Relaxed crystal structures

Pr2CuO4 (Cmce), relaxed in r2SCAN:
{"group": "Cmce", "cell": {"a": 5.252, "b": 13.017, "c": 5.445}, "sites": [["Pr", "8f", 0, 0.1382, 0.4873], ["Cu", "4a", 0, 0, 0], ["O", "8e", 0.25, 0.4891, 0.25], ["O", "8f", 0, 0.1844, 0.0533]]}

LiCuO2 (Cmcm), relaxed in r2SCAN:
{"group": "Cmcm", "cell": {"a": 2.687, "b": 5.723, "c": 9.76}, "sites": [["Li", "4a", 0, 0, 0], ["Cu", "4c", 0, 0.2007, 0.25], ["O", "8f", 0, 0.3019, 0.6236]]}

BaCu2O4 (P4/mnc), relaxed in r2SCAN:
{"group": "P4/mnc", "cell": {"a": 6.442, "c": 5.318}, "sites": [["Ba", "2a", 0, 0, 0], ["Cu", "4c", 0, 0.5, 0], ["O", "8g", 0.1354, 0.6354, 0.25]]}

BaCu2O4 (Cmmm), relaxed in r2SCAN:
{"group": "Cmmm", "cell": {"a": 5.345, "b": 7.093, "c": 5.778}, "sites": [["Ba", "2a", 0, 0, 0], ["Cu", "4j", 0, 0.2597, 0.5], ["O", "8m", 0.25, 0.25, 0.2878]]}

BaCu2O4 (C2/m), relaxed in r2SCAN:
{"group": "C2/m", "cell": {"a": 19.29, "b": 5.327, "c": 6.516, "beta": 99.89}, "sites": [["Ba", "2a", 0, 0, 0], ["Ba", "4i", 0.6683, 0, 0.5859], ["Cu", "2c", 0, 0, 0.5], ["Cu", "2d", 0, 0.5, 0.5], ["Cu", "4i", 0.1708, 0, 0.0864], ["Cu", "4i", 0.6685, 0, 0.0892], ["O", "8j", 0.0442, 0.25, 0.3844], ["O", "8j", 0.2118, 0.2511, 0.2525], ["O", "8j", 0.1253, 0.2494, 0.9273]]}

BaCu2O4 (P2/m), relaxed in r2SCAN:
{"group": "P2/m", "cell": {"a": 13.017, "b": 5.331, "c": 6.561, "beta": 105.1}, "sites": [["Ba", "1a", 0, 0, 0], ["Ba", "2n", 0.2546, 0.5, 0.6324], ["Ba", "1g", 0.5, 0, 0.5], ["Cu", "1c", 0, 0, 0.5], ["Cu", "1f", 0, 0.5, 0.5], ["Cu", "2m", 0.2567, 0, 0.1335], ["Cu", "2n", 0.2529, 0.5, 0.1354], ["Cu", "1d", 0.5, 0, 0], ["Cu", "1e", 0.5, 0.5, 0], ["O", "4o", 0.0666, 0.25, 0.3967], ["O", "4o", 0.3169, 0.2511, 0.3112], ["O", "4o", 0.1895, 0.2493, 0.9608], ["O", "4o", 0.561, 0.2496, 0.1779]]}

LiCuO2 (Pnnm), relaxed in r2SCAN:
{"group": "Pnnm", "cell": {"a": 5.068, "b": 5.265, "c": 2.706}, "sites": [["Cu", "2a", 0, 0, 0], ["Li", "2d", 0, 0.5, 0.5], ["O", "4g", 0.3016, 0.3577, 0]]}

LiCuO2 (Pnma), relaxed in r2SCAN:
{"group": "Pnma", "cell": {"a": 9.973, "b": 2.701, "c": 5.443}, "sites": [["Li", "4c", 0.1146, 0.75, 0.3797], ["Cu", "4c", 0.1276, 0.25, 0.8654], ["O", "4c", 0.225, 0.75, 0.0086], ["O", "4c", 0.0298, 0.75, 0.724]]}

LiCuO2 (Pnma), relaxed in PBE0:
{"group": "Pnma", "cell": {"a": 10.382, "b": 2.65, "c": 7.238}, "sites": [["Li", "4c", 0.0744, 0.75, 0.3641], ["Cu", "4c", 0.1864, 0.25, 0.713], ["O", "4c", 0.2927, 0.75, -0.2156], ["O", "4c", 0.0783, 0.75, 0.6419]]}

LiCuO2 (P21/c), relaxed in r2SCAN:
{"group": "P2_1/c", "cell": {"a": 4.879, "b": 6.072, "c": 4.94, "beta": 104.12}, "sites": [["Li", "4e", 0.2347, 0.1209, 0.4928], ["Cu", "4e", 0.2668, 0.6273, 0.5051], ["O", "4e", 0.0554, 0.6674, 0.7658], ["O", "4e", 0.4873, 0.0854, 0.2189]]}

LiCuO2 (R-3m), relaxed in r2SCAN:
{"group": "R-3m", "cell": {"a": 2.888, "c": 14.21}, "sites": [["Cu", "3a", 0, 0, 0], ["Li", "3b", 0, 0, 0.5], ["O", "6c", 0, 0, 0.257]]}
